Relaxed surfaces of Y2Ba2C5N10 (C2/m)

Miller indices refer to the conventional cell with roughly a = 28.1 Å, b = 4.0 Å, c = 5.3 Å, beta = 95.8°. A slab's termination, or an adsorbate's site, needn't be the most stable one. Unless it was free, the lattice is the bulk crystal's, which may come from another functional.

A (100) slab (2 Ba, 5 C, 10 N and 2 Y atoms), relaxed in r2SCAN:
19
Lattice="4.0062 0 0 0 5.2748 0 0 0 27.7477" pbc="T T F"
N 0 0.637 8.116
Ba 2.003 2.398 8.615
C 0 4.94 8.856
N 0 3.931 9.569
N 2.003 2.237 11.296
C 2.003 1.015 11.52
N 2.003 5.087 11.684
Y 0 3.66 11.982
N 0 2.088 13.735
C 0 0.872 13.874
N 0 4.931 14.012
Y 0 3.359 15.766
N 2.003 1.933 16.063
C 2.003 0.73 16.228
N 2.003 4.782 16.452
N 0 3.088 18.179
C 0 2.08 18.892
Ba 2.003 4.622 19.132
N 0 1.108 19.632
